Crystal record: SrGaP (P4/nmm)

SrGaP was derived from MgGaN (P4/nmm; itself a constructed crystal) by replacing N by P, then replacing Mg by Sr.

Structure relaxed by r2SCAN in our DFT code. Relaxed separately: the hybrid HSE06 (our DFT code), PBEsol (our DFT code) and the machine-learned potential SevenNet-l3i5.

Computing times, on virtual CPUs of a shared AMD EPYC server
Method | k-points | One run
r2SCAN (our DFT code) | 10×10×4 | 38 s on 1 CPU
r2SCAN (VASP) | 10×10×4 | not given
PBEsol (our DFT code) | 10×10×4 | 24 s on 1 CPU
r2SCAN+rVV10 (our DFT code) | 10×10×4 | 25 s on 1 CPU
MS-B86bl (VASP) | 10×10×4 | not given
HSE06 (our DFT code) | 8×8×3 | 39 s on 4 CPUs
SevenNet-l3i5 | n/a | under 1 s on 1 CPU
One run is the wall time to compute the 6-atom cell from scratch, at fixed geometry with those k-points, plus any analysis of its bands, orbitals and charges, which differs between methods.

A machine-learned potential finds that this structure, once disturbed, distorts and gains at least 5 meV per atom. The formation energy's elemental references include orthorhombic P. HSE06 tends to make a metal's bands too wide and its moments too large, so a GGA is often nearer to measurement. The density of states is a broadened average over interpolated bands, and can be 20% or more from the value at the Fermi level itself.

{"space_group": "P4/nmm (No. 129, origin choice 1)", "abc_angstrom": [4.325, 4.325, 8.733], "angles": [90, 90, 90], "sites": [["P", "2c", 0, 0.5, 0.1814], ["Sr", "2c", 0.5, 0, 0.1732], ["Ga", "2c", 0, 0.5, 0.4386]]}

Property | r2SCAN | HSE06 | PBEsol | SevenNet-l3i5
Formation energy (eV/atom) | −0.815 | −0.747 | −0.681 | −0.703
Volume per atom (Å³) | 27.23 | 27.42 | 26.00 | 27.04
Density of states at E_F (states/eV per atom) | 0.17 | 0.14 | 0.23 | n/a
Highest phonon at Γ (cm⁻¹) | 391 | 396 | 360 | 393

It has no band gap in r2SCAN, and the states at the Fermi level are mainly P p and Ga p. It has none in HSE06 either.

At 0 K, r2SCAN finds it unstable, with imaginary vibration at the zone centre (down to 63i cm⁻¹).